Relaxed crystal structures

CrAl7 (Fm-3m), relaxed in r2SCAN:
{"group": "Fm-3m", "cell": {"a": 7.925}, "sites": [["Cr", "4a", 0, 0, 0], ["Al", "4b", 0.5, 0.5, 0.5], ["Al", "24d", 0, 0.25, 0.25]]}

CrAl7 (Cmmm), relaxed in r2SCAN:
{"group": "Cmmm", "cell": {"a": 7.944, "b": 5.626, "c": 5.545}, "sites": [["Cr", "2a", 0, 0, 0], ["Al", "2b", 0.5, 0, 0], ["Al", "2c", 0.5, 0, 0.5], ["Al", "2d", 0, 0, 0.5], ["Al", "8m", 0.25, 0.25, 0.2456]]}

CrAl3 (I4/mmm), relaxed in r2SCAN:
{"group": "I4/mmm", "cell": {"a": 3.822, "c": 8.05}, "sites": [["Cr", "2a", 0, 0, 0], ["Al", "2b", 0, 0, 0.5], ["Al", "4d", 0, 0.5, 0.25]]}

CrAl3 (Pm-3m), relaxed in r2SCAN:
{"group": "Pm-3m", "cell": {"a": 3.895}, "sites": [["Cr", "1a", 0, 0, 0], ["Al", "3c", 0, 0.5, 0.5]]}

UAl (Pmma), relaxed in r2SCAN:
{"group": "Pmma", "cell": {"a": 4.69, "b": 2.804, "c": 5.604}, "sites": [["U", "2e", 0.25, 0, 0.1077], ["Al", "2f", 0.25, 0.5, 0.6178]]}

UAl (Cmcm), relaxed in r2SCAN:
{"group": "Cmcm", "cell": {"a": 2.868, "b": 11.919, "c": 4.51}, "sites": [["U", "4c", 0, 0.1901, 0.25], ["Al", "4c", 0, 0.4449, 0.25]]}

MnAl3 (Pm-3m), relaxed in r2SCAN:
{"group": "Pm-3m", "cell": {"a": 3.897}, "sites": [["Mn", "1a", 0, 0, 0], ["Al", "3c", 0, 0.5, 0.5]]}
